Relaxed point defects in Mg2ZnBeTe4 (I-4)

Each is one defect in a periodic cell, named by the atoms that it adds and removes. Nearby atoms may have rearranged, and its site needn't be the most stable one. Unless it was free, the lattice is the bulk crystal's, which may come from another functional.

Sb in place of one Te atom (Be6Mg12SbTe23Zn6, charge +1), relaxed in r2SCAN:
48
Lattice="9.339 3.113 6.0693 3.113 -9.339 -6.0693 3.113 9.339 -6.0693" pbc="T T T"
Mg 6.37 3.204 -9.289
Te 4.901 1.38 -7.707
Te 11.046 1.286 -7.571
Te 7.744 4.841 -7.55
Te 4.661 -4.733 -7.528
Te 7.71 -1.375 -7.524
Mg 9.442 3.08 -6.17
Be 6.239 0.029 -6.131
Be 6.207 6.131 -6.095
Mg 9.312 -3.074 -6.042
Be 6.042 -5.825 -5.901
Sb 5.062 -7.978 -4.848
Te 7.689 1.436 -4.686
Te 13.845 1.416 -4.67
Te 11.121 4.726 -4.665
Te 11.091 -1.474 -4.621
Te 4.852 -1.327 -4.573
Te 4.809 4.66 -4.647
Te 7.563 -4.616 -4.514
Te 7.59 7.463 -4.547
Zn 6.612 3.35 -3.381
Zn 12.523 3.102 -3.126
Zn 6.299 9.25 -3.057
Zn 12.439 -3.105 -3.044
Zn 6.206 -2.959 -2.966
Mg 2.975 -0.021 -2.976
Mg 9.396 0.009 -2.992
Mg 9.379 6.078 -2.984
Mg 3.138 6.237 -3.042
Te 10.789 -4.475 -1.504
Te 1.609 -1.907 -1.504
Te 10.845 1.829 -1.485
Te 10.815 7.873 -1.461
Te 7.844 -1.651 -1.391
Te 7.797 4.414 -1.371
Te 3.999 1.535 -0.805
Mg 12.504 6.109 -0.118
Be 9.337 -3.109 -0.042
Mg 12.433 0.14 0.036
Be 9.358 3.076 0.019
Be 9.37 9.281 -0.016
Mg 6.172 -0.093 0.236
Te 10.728 -1.642 1.369
Te 10.709 4.603 1.431
Te 7.989 1.621 1.472
Zn 9.302 -0.114 3.001
Mg 6.21 3.105 3.006
Mg 9.291 3.017 5.919

Sb in place of one Te atom (Be6Mg12SbTe23Zn6, charge +3), loosely relaxed in r2SCAN:
48
Lattice="9.339 3.113 6.0693 3.113 -9.339 -6.0693 3.113 9.339 -6.0693" pbc="T T T"
Mg 5.83 3.414 -8.851
Zn 9.436 0.371 -8.512
Te 4.736 -4.73 -7.561
Te 7.796 4.763 -7.587
Te 7.731 -1.28 -7.467
Te 4.726 1.35 -7.519
Te 11.216 1.569 -7.273
Be 6.49 -5.657 -6.342
Be 6.146 6.025 -6.29
Mg 3.123 -2.982 -6.064
Mg 9.358 -3.005 -5.977
Be 6.214 0.071 -6.049
Be 12.56 0.005 -5.933
Mg 9.378 3.162 -5.93
Te 7.415 7.573 -4.827
Te 4.756 4.714 -4.712
Te 4.866 -1.375 -4.604
Te 11.13 -1.43 -4.56
Te 7.611 1.454 -4.587
Te 7.608 -4.666 -4.543
Te 13.858 1.525 -4.529
Te 11.03 4.88 -4.531
Zn 6.508 3.417 -3.376
Mg 2.963 -0.055 -3.105
Zn 12.45 -3.107 -3.022
Zn 6.182 -3.004 -3.047
Mg 9.378 0.007 -2.972
Zn 12.388 3.167 -3.038
Mg 3.2 6.317 -3.049
Mg 9.235 6.252 -2.889
Te 1.604 -2.003 -1.699
Te 7.889 -1.791 -1.478
Te 10.915 -4.507 -1.397
Te 10.792 1.808 -1.448
Te 7.733 4.472 -1.388
Te 10.762 7.989 -1.447
Te 4.082 1.496 -0.957
Mg 12.42 12.132 -0.23
Be 9.333 -3.182 -0.029
Mg 6.279 -0.111 0.004
Be 9.291 3.085 -0.011
Mg 12.329 6.145 -0.039
Sb 2.501 0.435 1.172
Te 10.7 -1.644 1.279
Te 7.908 1.607 1.396
Te 10.607 4.579 1.442
Zn 9.214 -0.149 2.856
Mg 6.317 3.17 3.013

Sb in place of one Te atom (Be6Mg12SbTe23Zn6, charge +2, atomic moments summing to 0.5 μB), relaxed in r2SCAN:
48
Lattice="9.339 3.113 6.0693 3.113 -9.339 -6.0693 3.113 9.339 -6.0693" pbc="T T T"
Mg 6.279 3.222 -9.252
Te 4.886 1.369 -7.697
Te 4.646 -4.715 -7.552
Te 11.027 1.293 -7.592
Te 7.743 4.838 -7.565
Te 7.697 -1.393 -7.522
Mg 9.425 3.078 -6.16
Be 6.241 0.034 -6.128
Be 6.209 6.106 -6.091
Be 6.1 -5.783 -6.018
Mg 9.307 -3.091 -6.041
Sb 5.185 -7.948 -4.832
Te 7.687 1.432 -4.688
Te 13.799 1.417 -4.659
Te 11.12 4.724 -4.67
Te 11.074 -1.482 -4.621
Te 4.853 -1.323 -4.579
Te 4.815 4.657 -4.645
Te 7.63 7.44 -4.567
Te 7.544 -4.641 -4.494
Zn 6.629 3.352 -3.381
Zn 12.491 3.115 -3.103
Mg 3.136 6.235 -3.068
Zn 6.192 -2.947 -2.978
Mg 2.985 -0.014 -2.994
Mg 9.393 0.016 -2.992
Mg 9.394 6.061 -2.965
Zn 6.324 9.129 -3.049
Te 10.814 -4.449 -1.467
Te 1.624 -1.87 -1.457
Te 10.832 1.831 -1.479
Te 10.822 7.886 -1.454
Te 7.848 -1.661 -1.403
Te 7.795 4.412 -1.36
Te 4.05 1.546 -0.823
Mg 12.325 12.313 -0.153
Mg 12.504 6.11 -0.107
Be 9.317 -3.1 -0.031
Mg 12.431 0.156 0.033
Be 9.361 3.081 0.022
Be 9.341 9.254 -0.037
Mg 6.214 -0.102 0.241
Te 10.712 -1.605 1.375
Te 10.709 4.605 1.431
Te 7.996 1.632 1.484
Zn 9.293 -0.091 3.017
Mg 6.233 3.111 3.014
Zn 9.333 6.235 3.002

Sb in place of one Te atom (Be16Mg32SbTe63Zn16, charge -1), relaxed in r2SCAN:
128
Lattice="0 -12.452 -12.1385 -12.452 0 -12.1385 12.452 0 -12.1385" pbc="T T T"
Te -1.478 -11.085 -31.784
Te -4.85 -10.977 -28.907
Te 1.365 -10.969 -28.899
Te -1.369 -7.696 -28.897
Mg -9.346 -12.443 -27.275
Mg 3.112 -12.444 -27.321
Zn -6.218 -9.356 -27.313
Zn -0.005 -9.338 -27.316
Te -7.849 -10.684 -25.738
Te -1.644 -10.702 -25.727
Te 4.587 -10.701 -25.73
Te -4.579 -7.97 -25.731
Te 1.637 -7.971 -25.726
Te -1.64 -4.472 -25.727
Mg 6.23 -12.448 -24.28
Be -9.354 -9.348 -24.256
Be -3.118 -9.338 -24.269
Be 3.114 -9.336 -24.276
Mg 0 -6.216 -24.275
Be -3.107 -3.104 -24.265
Mg -12.408 -12.399 -24.24
Sb -10.709 -10.768 -22.877
Te -4.488 -10.814 -22.826
Te 1.742 -10.812 -22.828
Te 7.974 -10.816 -22.824
Te -1.748 -7.859 -22.823
Te 4.481 -7.865 -22.824
Te -7.954 -7.836 -22.838
Te -4.477 -4.58 -22.824
Te 1.744 -4.587 -22.818
Te -1.747 -1.634 -22.836
Zn -9.427 -12.337 -21.339
Mg -12.41 -9.386 -21.286
Zn 3.115 -12.442 -21.241
Mg -6.254 -9.341 -21.238
Mg -0.005 -9.336 -21.238
Mg 6.234 -9.338 -21.241
Zn -9.344 -6.249 -21.24
Zn -3.114 -6.213 -21.238
Zn 3.109 -6.229 -21.241
Mg -6.229 -3.113 -21.237
Mg 0.011 -3.074 -21.233
Zn -3.093 -0.002 -21.237
Te -7.687 -11.111 -19.658
Te -1.475 -11.09 -19.661
Te 4.752 -11.08 -19.654
Te -10.997 -7.585 -19.654
Te -4.755 -7.586 -19.662
Te 1.471 -7.593 -19.652
Te 7.698 -7.582 -19.661
Te -7.702 -4.858 -19.658
Te 4.752 -4.862 -19.659
Te -1.469 -4.848 -19.663
Te -4.756 -1.365 -19.658
Te 1.484 -1.347 -19.651
Mg -9.337 -9.353 -18.258
Be 0.001 -12.45 -18.2
Be -6.22 -12.438 -18.204
Mg -3.117 -9.334 -18.216
Mg 3.11 -9.338 -18.194
Mg 9.343 -9.34 -18.222
Be -12.445 -6.225 -18.208
Be -6.229 -6.224 -18.206
Be -0.005 -6.217 -18.206
Be 6.225 -6.223 -18.205
Mg -3.115 -3.111 -18.21
Mg 3.105 -3.095 -18.228
Be -6.227 -0.002 -18.202
Be -0.002 -0.007 -18.207
Te -4.851 -10.971 -16.753
Te -7.599 -7.71 -16.771
Te -1.373 -7.694 -16.765
Te 4.868 -7.7 -16.756
Te -11.083 -4.751 -16.762
Te -4.863 -4.746 -16.756
Te 1.368 -4.74 -16.768
Te 7.592 -4.745 -16.754
Te -7.603 -1.466 -16.751
Te 4.862 -1.471 -16.759
Te 1.362 -10.975 -16.749
Te -1.371 -1.48 -16.748
Mg -3.105 -12.444 -15.171
Zn -6.221 -9.328 -15.18
Zn -0.006 -9.324 -15.158
Mg -9.337 -6.231 -15.182
Mg -3.113 -6.219 -15.173
Mg 3.109 -6.218 -15.183
Mg 9.342 -6.219 -15.17
Zn -12.432 -3.113 -15.172
Zn -6.235 -3.108 -15.173
Zn 0.004 -3.114 -15.174
Zn 6.221 -3.101 -15.171
Mg -3.12 -0.002 -15.171
Te -1.655 -10.696 -13.601
Te -4.591 -7.964 -13.591
Te 1.65 -7.954 -13.611
Te -7.87 -4.485 -13.595
Te -1.637 -4.478 -13.586
Te 4.585 -4.47 -13.592
Te -10.818 -1.763 -13.589
Te -4.594 -1.743 -13.586
Te 1.644 -1.742 -13.592
Te 7.868 -1.745 -13.589
Be -3.111 -9.334 -12.139
Mg -0.001 -6.253 -12.143
Mg -6.228 -6.22 -12.143
Mg 6.234 -6.216 -12.139
Be -9.332 -3.108 -12.132
Be -3.117 -3.113 -12.141
Be 3.109 -3.114 -12.133
Mg -6.261 -0.004 -12.132
Mg -0.003 0 -12.146
Te -1.758 -7.863 -10.681
Te -4.484 -4.583 -10.689
Te 1.744 -4.594 -10.691
Te -7.98 -1.647 -10.676
Te -1.746 -1.637 -10.689
Te 4.478 -1.633 -10.686
Zn -3.109 -6.226 -9.122
Mg -6.238 -3.105 -9.116
Mg 0.003 -3.118 -9.107
Zn -3.124 -0.003 -9.108
Te -1.473 -4.861 -7.524
Te -4.753 -1.369 -7.517
Te 1.473 -1.361 -7.522
Mg -3.11 -3.115 -6.076
Mg 3.115 -3.111 -6.071
Te -1.365 -1.481 -4.619

Sb in place of one Te atom (Be16Mg32SbTe63Zn16, atomic moments summing to 0.5 μB), relaxed in r2SCAN:
128
Lattice="0 -12.452 -12.1385 -12.452 0 -12.1385 12.452 0 -12.1385" pbc="T T T"
Te -1.491 -11.104 -31.778
Be 0.001 -6.23 -30.346
Te -4.847 -10.979 -28.911
Te 1.366 -10.974 -28.898
Te -1.366 -7.696 -28.892
Mg 3.116 -12.445 -27.314
Zn -0.005 -9.341 -27.313
Te -7.822 -10.696 -25.77
Te -1.641 -10.703 -25.728
Te 4.589 -10.697 -25.73
Te -4.572 -7.966 -25.729
Te 1.639 -7.976 -25.729
Te -1.626 -4.463 -25.715
Mg 6.223 -12.445 -24.278
Be -3.11 -9.339 -24.271
Be 3.115 -9.337 -24.274
Be 9.324 -9.317 -24.268
Mg 0.008 -6.226 -24.274
Be -3.115 -3.112 -24.271
Be 3.126 -3.103 -24.251
Mg 12.375 -12.434 -24.234
Te -4.474 -10.82 -22.828
Te 1.746 -10.812 -22.828
Te 7.971 -10.811 -22.823
Sb -10.578 -10.726 -22.81
Te -7.971 -7.871 -22.83
Te -1.745 -7.859 -22.825
Te 4.484 -7.862 -22.828
Te -4.482 -4.588 -22.825
Te 1.753 -4.588 -22.819
Te -1.762 -1.647 -22.792
Zn -9.355 -12.425 -21.291
Mg 12.376 -9.384 -21.285
Zn 3.114 -12.441 -21.242
Mg -6.227 -9.355 -21.24
Mg 0.001 -9.336 -21.241
Mg 6.23 -9.331 -21.236
Zn -3.111 -6.219 -21.243
Zn 3.121 -6.232 -21.238
Mg 0.021 -3.108 -21.222
Te -1.469 -11.09 -19.66
Te 4.755 -11.081 -19.657
Te -11 -7.619 -19.686
Te -4.755 -7.59 -19.667
Te 1.474 -7.589 -19.657
Te 7.703 -7.578 -19.659
Te -7.709 -4.875 -19.665
Te -1.473 -4.858 -19.66
Te 4.759 -4.86 -19.656
Te -4.769 -1.375 -19.652
Te 1.489 -1.358 -19.656
Te -7.683 -11.109 -19.65
Be 0.006 -12.446 -18.202
Mg -9.338 -9.354 -18.234
Mg -3.113 -9.337 -18.221
Mg 3.117 -9.332 -18.208
Mg 9.341 -9.33 -18.214
Be -6.229 -6.231 -18.209
Be 0.001 -6.221 -18.208
Be 6.235 -6.215 -18.203
Mg -3.114 -3.114 -18.207
Mg 3.118 -3.102 -18.218
Be 0.008 -0.011 -18.203
Be 6.243 -0.003 -18.191
Te 1.368 -10.969 -16.755
Te -7.598 -7.708 -16.768
Te -1.373 -7.695 -16.766
Te 4.876 -7.696 -16.765
Te -4.869 -4.751 -16.76
Te 1.37 -4.741 -16.77
Te -7.602 -1.478 -16.759
Te -1.362 -1.481 -16.753
Te 4.867 -1.474 -16.75
Te -4.844 -10.971 -16.747
Te -11.084 -4.74 -16.749
Te 7.598 -4.741 -16.747
Mg -3.098 -12.442 -15.157
Mg 3.121 -12.436 -15.173
Zn -6.222 -9.331 -15.178
Zn 0.013 -9.311 -15.184
Zn 6.26 -9.329 -15.197
Mg -9.337 -6.232 -15.175
Mg -3.114 -6.216 -15.175
Mg 3.128 -6.203 -15.197
Mg 9.35 -6.21 -15.167
Zn -6.235 -3.112 -15.174
Zn 0.011 -3.113 -15.173
Zn 6.227 -3.102 -15.164
Mg -3.11 -0.001 -15.175
Zn -12.437 -3.085 -15.147
Te -1.631 -10.666 -13.577
Te -4.593 -7.961 -13.593
Te 1.661 -7.949 -13.626
Te -7.88 -4.47 -13.593
Te -1.635 -4.477 -13.592
Te 4.592 -4.473 -13.583
Te -4.585 -1.75 -13.597
Te 1.649 -1.747 -13.59
Te 7.875 -1.738 -13.581
Te -10.806 -1.691 -13.529
Be 3.142 -9.344 -12.218
Mg 0.01 -6.233 -12.155
Mg -6.233 -6.213 -12.142
Mg 6.23 -6.229 -12.147
Be -3.109 -3.111 -12.142
Be 3.115 -3.112 -12.132
Mg -6.227 -0.004 -12.143
Mg 0.004 0.001 -12.147
Te -1.769 -7.835 -10.698
Te -4.479 -4.582 -10.693
Te 1.747 -4.593 -10.691
Te -7.944 -1.653 -10.676
Te -1.74 -1.639 -10.693
Te 4.478 -1.632 -10.685
Zn -3.117 -6.205 -9.103
Zn 3.101 -6.242 -9.11
Mg -6.211 -3.114 -9.092
Mg 0.006 -3.112 -9.106
Mg 6.214 -3.119 -9.103
Zn -3.107 -0.009 -9.104
Zn 9.317 0 -9.085
Te -1.466 -4.854 -7.516
Te -4.738 -1.367 -7.506
Te 1.474 -1.359 -7.521
Mg -3.101 -3.111 -6.058
Mg 3.113 -3.116 -6.083
Be 6.221 0 -6.065
Te -1.353 -1.467 -4.604
